Relaxed surfaces of TaHfC2 (R-3m)

Miller indices refer to the conventional cell with roughly a = 3.2 Å, c = 31.6 Å. A slab's termination, or an adsorbate's site, needn't be the most stable one. Unless it was free, the lattice is the bulk crystal's, which may come from another functional.

A (01-18) slab (16 C, 8 Hf and 8 Ta atoms), relaxed in r2SCAN:
32
Lattice="3.215 0 0 0 12.8598 0 0 0 21.93" pbc="T T F"
C 0 6.31 7.508
C 0 9.66 7.471
C 0 0.111 7.574
C 0 3.204 7.587
Hf 1.607 8.011 7.562
Hf 1.607 11.301 7.596
Ta 1.607 4.774 7.724
Ta 1.607 1.648 7.769
C 1.607 1.616 9.815
C 1.607 4.76 9.794
C 1.607 8.034 9.767
Hf 0 9.67 9.82
C 1.607 11.328 9.786
Ta 0 0.02 9.895
Ta 0 3.184 9.911
Hf 0 6.423 9.857
Ta 1.607 1.588 12.035
Ta 1.607 11.283 12.019
C 0 3.139 12.144
Hf 1.607 4.797 12.11
Hf 1.607 8.044 12.073
C 0 9.707 12.136
C 0 12.851 12.115
C 0 6.433 12.163
Ta 0 9.694 14.206
Ta 0 12.819 14.161
Hf 0 3.166 14.334
C 1.607 11.264 14.343
C 1.607 1.497 14.356
Hf 0 6.456 14.368
C 1.607 8.157 14.422
C 1.607 4.807 14.459

A (01-18) slab with H added as an adsorbate (32 C, 1 H, 16 Hf and 16 Ta atoms), relaxed in r2SCAN with the first 32 atoms held:
65
Lattice="6.4299 0 0 0 12.8598 0 0 0 21.93" pbc="T T F"
C 0 9.66 6.221
C 3.215 9.66 6.221
C 0 0.111 6.324
C 3.215 0.111 6.324
C 0 3.204 6.337
C 3.215 3.204 6.337
C 0 6.31 6.258
C 3.215 6.31 6.258
Hf 1.607 8.011 6.312
Hf 4.822 8.011 6.312
Hf 1.607 11.301 6.346
Hf 4.822 11.301 6.346
Ta 1.607 1.648 6.519
Ta 4.822 1.648 6.519
Ta 1.607 4.774 6.474
Ta 4.822 4.774 6.474
C 1.607 4.76 8.544
C 4.822 4.76 8.544
C 1.607 8.034 8.517
C 4.822 8.034 8.517
C 1.607 11.328 8.536
C 4.822 11.328 8.536
Ta 0 0.02 8.645
Ta 3.215 0.02 8.645
C 1.607 1.616 8.565
C 4.822 1.616 8.565
Hf 0 6.423 8.607
Hf 3.215 6.423 8.607
Hf 0 9.67 8.57
Hf 3.215 9.67 8.57
Ta 0 3.184 8.661
Ta 3.215 3.184 8.661
Ta 1.607 1.576 10.782
Ta 4.823 1.583 10.773
Hf 1.607 8.048 10.822
Hf 4.822 8.058 10.815
Ta 1.607 11.279 10.769
Ta 4.822 11.287 10.766
C 0.002 3.142 10.895
C 3.213 3.142 10.895
Hf 1.608 4.792 10.856
Hf 4.822 4.801 10.861
C 0.004 6.434 10.924
C 3.211 6.434 10.924
C 0.001 9.71 10.884
C 3.214 9.71 10.884
C 0 12.846 10.863
C 3.215 12.846 10.863
Ta 0.002 12.805 12.908
Ta 3.213 12.805 12.908
Ta 0.002 9.706 12.952
Ta 3.213 9.706 12.952
C 1.607 1.492 13.111
C 4.822 1.491 13.113
Hf 3.245 3.122 13.059
Hf 6.4 3.122 13.059
Hf 3.243 6.504 13.105
Hf 6.402 6.503 13.105
C 1.607 11.262 13.098
C 4.822 11.262 13.105
C 4.822 4.802 13.206
C 1.607 8.159 13.175
C 4.822 8.154 13.181
C 1.607 4.81 13.269
H 1.612 4.655 14.378
